Relaxed structures from a DFT study of C on Si's site near the interface of nitrided SiO2 on 4H-SiC(11-20)

They can include metastable forms and reference structures, such as a clean host or a free molecule. Learned potentials proposed many of the starting structures, and made any amorphous part.

A periodic cell (C69H4N12O60Si106, charge +2), relaxed in HSE06:
251
Lattice="10.6618 0 0 0 10.0772 0 0.2082 1.0451 27.3764" pbc="T T T"
Si 2.666 0.157 0.44
C 2.732 2.08 0.583
Si 0.965 2.88 0.644
Si 9.97 5.385 0.677
Si 6.222 7.713 0.711
C 6.214 9.603 0.716
Si 8.056 0.387 0.773
Si 6.276 2.81 0.804
Si 4.608 5.161 0.8
Si 0.985 7.819 0.787
N 6.24 4.542 0.93
N 0.897 4.637 0.867
N 4.676 6.891 0.908
N 10.058 7.133 0.926
N 1.111 9.589 0.931
N 7.851 2.107 0.964
C 3.943 9.5 1.701
C 0.059 2.138 2.147
C 8.962 4.666 2.138
Si 0.177 0.276 2.215
Si 3.562 2.623 2.247
Si 8.926 2.778 2.205
Si 1.835 5.241 2.224
Si 7.189 5.262 2.216
C 1.929 7.146 2.237
C 7.243 7.155 2.167
Si 3.722 7.635 2.159
Si 9.029 7.787 2.2
C 9.031 9.694 2.199
Si 5.443 0.3 2.287
C 5.352 2.128 2.292
C 3.576 4.543 2.266
Si 9.853 5.289 3.741
Si 6.325 7.78 3.741
Si 8.105 0.259 3.761
C 2.65 1.877 3.849
C 8.076 2.157 3.772
Si 0.904 2.729 3.751
Si 6.29 2.785 3.796
C 0.964 4.62 3.767
C 6.299 4.667 3.772
Si 4.503 5.248 3.78
C 4.534 7.175 3.76
C 9.898 7.217 3.763
Si 1.043 7.817 3.787
C 6.309 9.682 3.753
C 1.184 9.789 3.818
C 2.494 0.385 4.162
C 3.471 9.792 5.093
Si 5.358 0.289 5.258
C 0.042 2.148 5.306
C 5.392 2.16 5.303
Si 3.614 2.738 5.325
Si 8.935 2.785 5.316
C 3.603 4.625 5.292
C 8.953 4.671 5.278
Si 1.835 5.266 5.308
Si 7.179 5.299 5.308
C 1.852 7.162 5.308
C 7.2 7.19 5.276
Si 3.589 7.825 5.258
Si 8.979 7.804 5.299
C 8.975 9.695 5.28
Si 0.066 0.279 5.358
Si 8.046 0.265 6.825
C 8.046 2.156 6.836
Si 0.936 2.785 6.85
Si 6.275 2.788 6.85
C 0.945 4.662 6.835
C 6.276 4.676 6.827
Si 4.497 5.298 6.829
Si 9.834 5.296 6.837
C 4.495 7.219 6.791
C 9.845 7.188 6.829
Si 0.954 7.797 6.847
Si 6.282 7.817 6.809
C 6.244 9.707 6.782
Si 2.68 0.284 6.871
C 2.712 2.152 6.851
C 0.944 9.694 6.85
C 7.168 7.197 8.335
C 3.616 9.702 8.337
C 10.71 2.147 8.366
C 5.381 2.157 8.357
Si 3.612 2.787 8.395
Si 8.935 2.777 8.387
C 3.612 4.674 8.358
C 8.939 4.665 8.359
Si 1.835 5.295 8.379
Si 7.166 5.304 8.372
C 1.846 7.188 8.357
Si 3.618 7.81 8.364
Si 8.944 7.812 8.366
C 8.93 9.702 8.352
Si 5.39 10.344 8.354
Si 10.704 10.334 8.403
C 2.712 2.153 9.914
C 8.042 2.152 9.909
Si 0.933 2.772 9.918
Si 6.269 2.783 9.903
C 0.94 4.659 9.895
C 6.276 4.671 9.893
Si 4.504 5.302 9.904
Si 9.825 5.292 9.91
C 4.514 7.197 9.888
C 9.841 7.187 9.882
Si 0.957 7.809 9.9
Si 6.289 7.819 9.885
C 0.946 9.7 9.921
C 6.277 9.707 9.869
Si 2.718 10.338 9.916
Si 8.052 10.337 9.908
C 10.704 2.143 11.437
C 5.382 2.164 11.415
C 3.621 4.673 11.425
C 8.925 4.656 11.44
Si 1.836 5.283 11.435
Si 7.154 5.303 11.442
C 1.855 7.189 11.404
C 7.182 7.199 11.4
Si 3.634 7.813 11.446
Si 8.968 7.815 11.426
C 3.615 9.711 11.438
C 8.942 9.707 11.432
Si 5.4 10.342 11.414
Si 3.595 2.782 11.467
Si 8.921 2.762 11.47
Si 10.717 10.325 11.487
C 9.895 7.185 12.942
C 6.297 9.707 12.94
C 8.021 2.142 13.032
C 2.668 2.16 13.031
Si 0.892 2.735 13.011
Si 6.253 2.787 12.977
C 0.932 4.638 12.966
C 6.268 4.677 13.005
Si 4.484 5.305 12.994
Si 9.847 5.299 12.957
C 4.558 7.188 12.997
Si 1 7.804 12.966
Si 6.324 7.812 12.966
Si 8.073 10.315 13.009
Si 2.708 10.353 12.999
C 0.954 9.692 13.068
N 5.222 2.155 14.236
N 2.023 7.118 14.213
N 7.332 7.15 14.249
N 10.573 2.015 14.308
N 3.491 4.639 14.292
N 9.015 9.591 14.329
Si 1.885 5.387 14.401
Si 8.94 7.83 14.424
Si 5.351 10.472 14.368
Si 8.996 2.782 14.532
Si 3.647 2.889 14.468
C 9.003 4.684 14.534
Si 7.247 5.395 14.46
Si 3.593 7.836 14.468
C 3.654 9.7 14.465
Si 10.6 10.342 14.563
H 3.143 10.055 15.369
O 6.35 10.135 15.575
O 0.919 5.176 15.709
O 9.647 7.125 15.725
H 8.414 2.284 15.794
O 6.466 4.945 15.793
Si 9.984 5.519 15.91
O 4.182 7.323 15.883
O 3.156 2.534 15.987
O 0.443 9.904 16.067
O 4.164 4.683 17.106
Si 5.743 5.055 17.219
Si 6.38 10.017 17.161
Si 3.345 3.328 17.41
O 9.548 5.079 17.399
Si 4.63 7.594 17.412
O 5.111 9.123 17.59
O 7.742 9.317 17.6
O 5.837 6.572 17.746
Si 0.528 9.967 17.706
O 6.409 1.409 17.775
O 0.413 1.439 18.105
O 1.908 3.576 18.071
O 6.416 4.002 18.231
O 1.935 9.402 18.261
O 3.418 7.318 18.438
O 4.23 2.515 18.502
O 10.06 9.158 18.548
Si 5.837 2.574 18.707
Si 0.946 2.66 18.992
Si 9.876 5.016 18.979
Si 8.515 9.279 19.009
O 0.443 6.017 19.327
Si 2.736 8.479 19.325
O 10.313 3.524 19.412
O 7.909 8.018 19.812
O 8.624 5.482 19.903
O 8.253 10.582 19.944
O 3.939 9.29 20.034
O 6.314 2.341 20.217
O 1.803 2.16 20.266
O 1.799 7.874 20.502
Si 0.674 6.756 20.749
Si 8.45 6.851 20.767
Si 7.196 1.203 20.953
O 9.917 7.366 21.251
Si 4.55 9.755 21.443
O 6.122 10.158 21.447
Si 2.326 1.803 21.727
O 3.692 0.975 21.846
O 1.048 5.678 21.912
O 7.483 6.611 22.036
O 8.046 1.938 22.131
O 1.122 0.971 22.445
O 4.317 8.544 22.495
O 2.654 3.115 22.63
O 9.698 4.074 22.69
O 7.013 4.201 22.942
Si 8.325 3.251 23.037
Si 0.205 5.118 23.172
Si 6.854 5.776 23.276
O 5.313 6.269 23.545
Si 4.928 7.839 23.794
O 10.217 6.323 24.008
Si 0.968 10.812 24.026
O 6.364 8.497 24.078
Si 2.312 3.328 24.184
O 1.231 4.504 24.259
O 10.092 10.7 24.448
O 1.805 9.514 24.474
O 8.539 2.76 24.586
O 7.698 5.967 24.666
O 1.62 2.001 24.807
O 8.891 8.236 25.029
O 7.519 10.486 25.048
O 3.595 3.639 25.119
Si 9.106 6.636 25.101
O 3.961 8.175 25.075
Si 8.847 1.305 25.181
Si 7.431 8.89 25.179
Si 2.803 9.129 25.666
O 3.344 10.499 26.45
Si 4.064 3.923 26.617
O 9.537 6.135 26.596
O 6.96 8.361 26.636
O 9.112 1.265 26.792
H 0.43 3.601 26.792
O 1.922 8.376 26.806
O 5.607 3.396 26.874
O 4.132 5.537 26.864
H 5.99 11.024 27.159

A periodic cell (C137H8N24O120Si213, charge +1, net moment 1 μB), relaxed in HSE06:
502
Lattice="10.6618 10.0772 0 -10.6618 10.0772 0 0.2082 1.0451 27.3764" pbc="T T T"
Si -8.021 10.231 0.528
Si 2.645 10.228 0.618
C -7.948 12.176 0.598
C 2.732 12.188 0.582
Si 0.952 2.88 0.659
Si -0.704 5.381 0.69
Si -4.434 7.787 0.71
Si 6.211 7.785 0.742
C -4.315 9.667 0.688
C 6.342 9.662 0.738
Si -2.615 10.475 0.729
Si 0.961 12.951 0.652
Si -0.7 15.461 0.695
Si 4.588 5.238 0.831
Si 0.953 7.825 0.792
Si 8.06 10.462 0.754
Si -4.399 12.912 0.811
Si 6.278 12.898 0.8
Si 4.615 15.317 0.78
Si 0.952 17.913 0.792
N -4.429 4.568 0.913
N 0.881 4.633 0.874
N -5.994 6.979 0.896
N -0.635 7.125 0.921
N -9.622 9.598 0.906
N 1.019 9.586 0.88
N -2.815 12.218 0.942
N 7.866 12.204 0.938
N -4.448 14.656 0.937
N 0.885 14.716 0.871
N -0.63 17.209 0.925
N 4.641 6.988 0.962
C -6.879 9.544 1.839
C -1.718 4.658 2.136
C 3.634 9.638 2.143
C 0.046 12.197 2.144
C -1.714 14.746 2.143
Si 0.153 0.273 2.214
C 0.048 2.137 2.156
Si -1.75 2.772 2.195
Si 1.821 5.245 2.228
Si -3.49 5.269 2.209
C 1.889 7.127 2.241
C -3.443 7.158 2.164
C 7.233 7.162 2.178
Si -6.979 7.704 2.166
Si 3.657 7.731 2.235
Si -1.667 7.786 2.194
C -1.69 9.691 2.169
C 9.033 9.702 2.202
Si -5.241 10.324 2.187
Si 0.087 10.305 2.187
Si 5.393 10.322 2.216
Si -7.098 12.707 2.249
Si 3.589 12.805 2.212
Si -1.743 12.851 2.193
C 3.592 14.705 2.226
Si 1.83 15.34 2.215
Si -3.485 15.352 2.22
C 1.901 17.231 2.233
Si -1.65 17.876 2.204
C 3.565 4.556 2.279
C -5.32 12.191 2.277
C 5.354 12.204 2.261
Si -0.836 5.268 3.737
Si -4.359 7.791 3.733
Si 6.312 7.787 3.747
C -4.385 9.684 3.729
C 6.305 9.681 3.743
Si -2.59 10.323 3.739
Si 2.728 10.284 3.719
Si 8.085 10.326 3.746
C 2.697 12.184 3.734
Si 0.923 12.821 3.728
Si -0.816 15.373 3.735
Si 0.895 2.725 3.752
C 0.947 4.612 3.772
C -4.376 4.658 3.766
Si 4.497 5.25 3.785
C -6.145 7.186 3.759
C -0.819 7.17 3.761
C 4.528 7.154 3.788
Si 0.968 7.782 3.766
C 0.946 9.676 3.752
C -9.488 9.792 3.819
C -2.597 12.225 3.762
C 8.067 12.226 3.767
Si -4.383 12.844 3.776
Si 6.271 12.839 3.772
C -4.371 14.731 3.775
C 0.946 14.717 3.757
Si 4.496 15.348 3.765
C -0.778 17.298 3.766
Si 1.03 17.896 3.779
C -8.022 11.955 3.853
C -8.176 10.46 4.153
C -7.207 9.792 5.111
Si -5.315 10.354 5.23
Si 0.059 0.27 5.347
C 0.033 2.14 5.309
Si -1.74 2.769 5.308
C 3.596 4.614 5.302
C -1.726 4.652 5.282
Si -3.5 5.287 5.294
Si 1.828 5.266 5.302
C -3.486 7.179 5.274
C 1.849 7.16 5.297
C 7.195 7.176 5.284
Si -7.081 7.826 5.251
Si -1.709 7.796 5.288
Si 3.627 7.789 5.302
C -1.72 9.686 5.276
C 3.622 9.678 5.27
C 8.97 9.69 5.28
Si 0.061 10.313 5.287
Si 5.401 10.312 5.278
C -5.278 12.226 5.298
C 0.051 12.208 5.278
C 5.382 12.208 5.294
Si -7.055 12.806 5.321
Si -1.717 12.842 5.294
Si 3.601 12.823 5.278
C -1.712 14.736 5.275
C 3.605 14.717 5.288
Si 1.831 15.341 5.292
Si -3.488 15.361 5.301
C 1.843 17.239 5.306
Si -1.693 17.877 5.296
Si 0.93 2.776 6.842
C -4.396 4.661 6.824
C 0.938 4.652 6.835
Si -0.836 5.286 6.824
Si 4.499 5.27 6.837
C -6.176 7.215 6.794
C -0.825 7.177 6.821
C 4.511 7.166 6.832
Si -4.392 7.811 6.797
Si 0.952 7.796 6.825
Si 6.288 7.796 6.817
C -4.433 9.7 6.776
C 0.947 9.684 6.826
C 6.286 9.685 6.813
Si -2.627 10.325 6.802
Si 2.724 10.315 6.815
Si 8.058 10.326 6.829
C -2.615 12.218 6.826
C 2.716 12.21 6.819
C 8.039 12.219 6.838
Si -4.385 12.845 6.834
Si 0.941 12.832 6.818
Si 6.261 12.845 6.828
C -4.384 14.729 6.831
C 0.943 14.722 6.825
Si -0.828 15.357 6.823
Si 4.489 15.372 6.813
C -0.821 17.253 6.83
Si 0.948 17.868 6.837
C -9.724 9.687 6.853
Si -7.983 10.349 6.853
C -7.957 12.219 6.855
C -3.5 7.186 8.33
C 7.175 7.177 8.348
Si -1.721 7.803 8.348
C -7.055 9.693 8.339
C -1.734 9.692 8.341
Si -5.28 10.33 8.338
Si 5.389 10.324 8.348
C 3.607 14.737 8.35
C 0.044 2.137 8.367
Si -1.733 2.766 8.375
C -1.729 4.653 8.356
C 3.606 4.652 8.368
Si -3.504 5.291 8.355
Si 1.83 5.285 8.367
C 1.843 7.176 8.352
Si -7.051 7.802 8.354
Si 3.618 7.799 8.366
C 3.613 9.689 8.353
C 8.941 9.69 8.363
Si 0.051 10.318 8.364
C -5.285 12.221 8.354
C 0.049 12.211 8.353
C 5.376 12.218 8.353
Si -7.056 12.847 8.388
Si -1.725 12.837 8.367
Si 3.603 12.842 8.36
C -1.722 14.726 8.355
Si -3.495 15.362 8.364
Si 1.83 15.356 8.36
C 1.841 17.253 8.354
Si -1.715 17.876 8.361
Si 0.045 20.4 8.396
Si 0.928 2.761 9.909
C 0.935 4.648 9.894
C -4.391 4.658 9.887
Si -0.841 5.281 9.896
Si 4.501 5.288 9.899
C -6.152 7.185 9.885
C -0.824 7.176 9.875
C 4.513 7.182 9.9
Si -4.377 7.807 9.871
Si 0.955 7.8 9.884
Si 6.288 7.805 9.882
C -9.716 9.687 9.925
C -4.389 9.695 9.862
C 0.943 9.688 9.911
C 6.277 9.693 9.875
Si -7.945 10.324 9.906
Si -2.61 10.324 9.888
Si 2.721 10.32 9.899
Si 8.051 10.324 9.902
C -7.954 12.217 9.917
C -2.621 12.217 9.901
C 2.71 12.217 9.902
C 8.038 12.217 9.908
Si -4.395 12.846 9.889
Si 0.931 12.832 9.896
Si 6.262 12.846 9.886
C -4.388 14.733 9.893
C 0.938 14.722 9.888
Si -0.837 15.354 9.897
Si 4.498 15.364 9.886
C -0.82 17.25 9.884
Si 0.956 17.873 9.891
C 0.038 2.132 11.435
C -1.741 4.645 11.435
C 3.618 4.661 11.427
Si -3.513 5.291 11.426
Si 1.833 5.273 11.423
C -3.483 7.188 11.394
C 1.851 7.179 11.4
C 7.181 7.186 11.404
Si -7.03 7.801 11.435
Si -1.697 7.804 11.411
Si 3.632 7.804 11.442
C -7.049 9.699 11.437
C -1.723 9.696 11.424
C 3.61 9.7 11.442
C 8.941 9.695 11.434
Si -5.263 10.329 11.4
Si 5.396 10.328 11.406
C -5.282 12.229 11.412
C 0.04 12.209 11.427
C 5.378 12.229 11.411
Si 3.59 12.846 11.447
C -1.738 14.721 11.436
C 3.618 14.738 11.418
Si 1.833 15.347 11.419
Si -3.51 15.367 11.432
C 1.853 17.254 11.402
Si -1.695 17.88 11.418
Si -1.746 2.751 11.458
Si 0.054 10.312 11.466
Si -7.07 12.847 11.458
Si -1.742 12.826 11.454
Si 0.054 20.39 11.478
Si -0.819 5.289 12.944
C -0.77 7.175 12.934
C -4.366 9.697 12.933
C 6.295 9.697 12.94
Si -0.817 15.364 12.946
C -0.768 17.251 12.94
Si 0.888 2.725 13.001
C 0.929 4.628 12.961
Si 4.481 5.295 12.987
C -6.105 7.176 12.993
C 4.556 7.177 13.002
Si -4.34 7.801 12.953
Si 0.997 7.794 12.954
Si 6.322 7.802 12.961
Si -7.955 10.342 12.99
Si -2.589 10.303 12.994
Si 2.705 10.342 12.989
Si 8.071 10.303 13.002
C -7.998 12.225 13.029
C -2.643 12.208 13.024
C 2.664 12.226 13.022
C 8.017 12.208 13.028
Si 0.888 12.8 12.995
Si -4.411 12.852 12.966
Si 6.248 12.852 12.966
C -4.396 14.742 13.003
C 0.93 14.704 12.958
C 6.265 14.742 12.999
Si 4.48 15.37 12.979
Si 0.999 17.869 12.958
C 0.95 9.682 13.062
C 0.952 19.758 13.068
N -3.333 7.142 14.244
N 2.017 7.109 14.212
N -5.442 12.222 14.233
N 5.219 12.222 14.234
N 2.02 17.185 14.212
N -0.092 2.007 14.306
N 3.488 4.629 14.292
N -1.649 9.582 14.324
N 9.014 9.581 14.331
N -0.09 12.083 14.301
N 3.489 14.706 14.286
N -3.331 17.219 14.25
Si -3.419 5.387 14.446
Si 1.881 5.378 14.391
Si -1.724 7.821 14.41
Si -5.313 10.461 14.354
Si 5.345 10.462 14.358
Si -3.416 15.463 14.448
Si 1.883 15.453 14.388
Si -1.722 17.897 14.416
Si -1.67 2.773 14.521
C -1.663 4.675 14.527
Si -7.07 7.824 14.457
Si 3.588 7.828 14.462
C -7.008 9.69 14.459
C 3.648 9.693 14.462
Si -1.668 12.848 14.518
Si -7.018 12.957 14.457
Si 3.642 12.956 14.452
C -1.661 14.751 14.53
Si -0.063 10.333 14.552
Si -0.064 20.412 14.556
H -7.518 10.045 15.363
H 3.139 10.048 15.367
O -4.317 10.125 15.569
O 6.339 10.122 15.574
O 0.915 5.168 15.704
O -1.019 7.119 15.717
O 0.919 15.242 15.702
O -1.015 17.193 15.722
O -4.199 4.945 15.787
H -2.246 12.353 15.785
H 8.414 12.357 15.789
O -4.2 15.022 15.788
Si -0.682 5.513 15.896
O -6.488 7.323 15.884
O 4.168 7.33 15.891
Si -0.678 15.587 15.899
O -7.509 12.607 15.983
O 3.148 12.609 15.979
O 0.439 9.909 16.07
O 0.439 19.991 16.073
O 4.157 4.687 17.103
O 4.158 14.759 17.102
Si -4.285 10.019 17.152
Si 6.378 10.017 17.157
Si -4.926 15.135 17.208
Si 5.736 15.132 17.208
O -1.118 5.081 17.391
Si -6.037 7.595 17.408
Si 4.624 7.598 17.415
Si -7.324 13.407 17.4
Si 3.339 13.402 17.399
O -1.108 15.156 17.395
O -5.549 9.122 17.592
O 5.115 9.124 17.605
O -2.92 9.33 17.597
O 7.746 9.328 17.597
O -4.832 6.57 17.744
O 5.83 6.573 17.744
Si 0.529 9.973 17.706
Si 0.53 20.054 17.709
O -4.265 11.491 17.76
O 6.407 11.491 17.761
O 0.416 1.446 18.125
O 1.904 3.583 18.066
O 0.415 11.52 18.118
O 1.909 13.652 18.074
O -4.254 14.082 18.221
O 6.408 14.08 18.224
O -8.722 9.416 18.263
O 1.935 9.409 18.27
O 3.418 7.327 18.449
O 3.417 17.407 18.442
O -0.603 9.164 18.546
O -6.44 12.597 18.495
O 4.226 12.588 18.489
O -0.6 19.243 18.549
Si 5.832 12.65 18.697
Si -4.833 12.654 18.696
Si 0.947 2.675 19.003
Si -0.792 5.029 18.971
Si -2.148 9.292 19.007
Si 8.515 9.289 19.008
Si 0.948 12.743 19.005
Si -0.784 15.104 18.976
O 0.436 6.032 19.318
Si -7.922 8.494 19.33
Si 2.735 8.487 19.339
O 0.444 16.106 19.326
O -0.352 3.539 19.408
O -0.348 13.612 19.412
O -2.762 8.033 19.808
O -2.761 18.105 19.804
O -2.046 5.501 19.889
O -2.406 10.599 19.936
O 8.257 10.594 19.941
O -2.039 15.575 19.893
O -6.718 9.296 20.045
O 3.935 9.286 20.063
O -4.352 12.426 20.203
O 6.308 12.417 20.205
O -8.857 12.279 20.284
O 1.795 12.252 20.286
O 1.791 7.878 20.505
O 1.793 17.97 20.498
Si 0.662 6.763 20.747
Si 0.667 16.852 20.748
Si -2.223 6.863 20.765
Si -2.22 16.94 20.765
Si -3.461 11.302 20.949
Si 7.196 11.29 20.953
O -0.755 7.382 21.237
O -0.754 17.466 21.235
O -4.529 10.174 21.439
O 6.133 10.157 21.438
Si -6.105 9.779 21.452
Si 4.555 9.775 21.465
Si -8.321 11.915 21.745
Si 2.347 11.909 21.747
O -6.944 11.098 21.817
O 3.735 11.11 21.817
O 1.028 5.681 21.902
O 1.042 15.787 21.914
O -3.19 6.62 22.028
O -3.187 16.698 22.028
O 8.034 12.041 22.122
O -2.612 12.056 22.107
O -6.34 8.586 22.515
O 4.315 8.596 22.544
O 1.184 11.04 22.478
O -9.508 11.059 22.453
O 2.659 13.23 22.634
O -0.985 4.094 22.674
O -7.991 13.22 22.65
O -0.973 14.198 22.671
O 6.999 14.299 22.946
Si -2.352 3.268 23.048
Si -2.334 13.358 23.038
O -3.653 14.303 22.951
Si 0.182 5.132 23.171
Si 0.194 15.233 23.18
Si -3.815 5.8 23.288
Si -3.811 15.881 23.291
O -5.347 6.317 23.551
O 5.317 6.316 23.557
Si -5.724 7.889 23.826
Si 4.946 7.889 23.843
O -0.465 6.344 23.991
Si -9.681 10.832 24.041
O -0.46 16.441 24.005
O -4.282 8.546 24.082
O 6.397 8.534 24.078
Si 1.026 10.838 24.071
Si 2.31 3.362 24.208
Si 2.327 13.456 24.198
O 1.207 4.519 24.25
O 1.225 14.617 24.251
O -0.523 10.716 24.439
O 10.095 10.727 24.415
O -8.836 9.544 24.491
O 1.902 9.583 24.545
O -2.085 12.851 24.563
O 8.542 12.851 24.581
O -2.963 5.986 24.664
O -2.958 16.068 24.667
O -9.038 12.106 24.809
O 1.647 12.131 24.821
O -1.764 8.25 25.033
Si -1.555 6.652 25.116
O -6.694 8.222 25.095
O 4.007 8.221 25.136
O -3.085 10.512 25.053
O 7.542 10.512 25.083
O -7.088 13.786 25.141
O 3.613 13.786 25.104
Si -1.555 16.737 25.129
O -1.776 18.335 25.083
Si -3.216 8.922 25.201
Si 7.426 8.92 25.229
Si -1.757 11.41 25.196
Si 8.874 11.406 25.208
Si -7.858 9.165 25.714
Si 2.852 9.165 25.778
O -7.334 10.52 26.504
O -1.118 6.13 26.589
O -3.712 8.371 26.631
O 6.896 8.372 26.648
O 3.398 10.475 26.634
Si 4.059 14.032 26.63
O -1.122 16.205 26.6
Si -6.621 14.05 26.655
H 0.419 3.602 26.806
O 1.904 8.359 26.814
O -1.464 11.427 26.783
O 9.192 11.395 26.792
H 0.431 13.696 26.791
O 1.893 18.463 26.805
O 4.107 5.593 26.895
O -5.073 13.53 26.867
O 5.608 13.511 26.853
O 4.136 15.656 26.855
H -4.647 11.061 27.177
H 6.036 11.061 27.212
